Relaxed crystal structures

Ca4As2S (I-42d), relaxed in r2SCAN+rVV10:
{"group": "I-42d", "cell": {"a": 8.765, "c": 8.83}, "sites": [["Ca", "16e", 0.07, 0.1838, 0.3092], ["As", "8d", 0.3685, 0.25, 0.125], ["S", "4a", 0, 0, 0]]}

WSeS (Pnma), relaxed in r2SCAN+rVV10:
{"group": "Pnma", "cell": {"a": 12.972, "b": 3.234, "c": 5.59}, "sites": [["W", "4c", 0.2497, 0.25, 0.073], ["Se", "4c", 0.382, 0.25, 0.4059], ["S", "4c", 0.1329, 0.25, 0.4066]]}

HfSe2S (P-1), relaxed in rev-vdW-DF2:
{"group": "P-1", "cell": {"a": 5.224, "b": 3.663, "c": 9.35, "alpha": 89.95, "beta": 97.79, "gamma": 90.58}, "sites": [["Hf", "2i", 0.2158, 0.2493, 0.3536], ["Se", "2i", 0.0611, 0.2782, 0.8227], ["Se", "2i", 0.6064, 0.2202, 0.8314], ["S", "2i", 0.7373, 0.2497, 0.4502]]}

W3Se5S (C2/m), relaxed in r2SCAN+rVV10:
{"group": "C2/m", "cell": {"a": 5.675, "b": 9.831, "c": 13.081, "beta": 90.23}, "sites": [["W", "4i", 0.6598, 0, 0.2476], ["W", "8j", 0.6664, 0.3355, 0.2473], ["S", "4i", 0.3302, 0, 0.1315], ["Se", "8j", 0.3295, 0.3337, 0.1196], ["Se", "4i", 0.3318, 0, 0.3778], ["Se", "8j", 0.3322, 0.3332, 0.3746]]}
